Relaxed crystal structures

NaICl2 (R-3m), relaxed in r2SCAN+rVV10:
{"group": "R-3m", "cell": {"a": 4.27, "c": 23.416}, "sites": [["I", "3a", 0, 0, 0], ["Na", "3b", 0, 0, 0.5], ["Cl", "6c", 0, 0, 0.1098]]}

LiICl2 (R-3m), relaxed in r2SCAN+rVV10:
{"group": "R-3m", "cell": {"a": 3.996, "c": 22.929}, "sites": [["I", "3a", 0, 0, 0], ["Li", "3b", 0, 0, 0.5], ["Cl", "6c", 0, 0, 0.1121]]}

LiCuF2 (R-3m), relaxed in r2SCAN+rVV10:
{"group": "R-3m", "cell": {"a": 2.844, "c": 17.369}, "sites": [["Cu", "3a", 0, 0, 0], ["Li", "3b", 0, 0, 0.5], ["F", "6c", 0, 0, 0.1049]]}

NaIBr2 (R-3m), relaxed in r2SCAN+rVV10:
{"group": "R-3m", "cell": {"a": 4.435, "c": 24.953}, "sites": [["I", "3a", 0, 0, 0], ["Na", "3b", 0, 0, 0.5], ["Br", "6c", 0, 0, 0.1089]]}
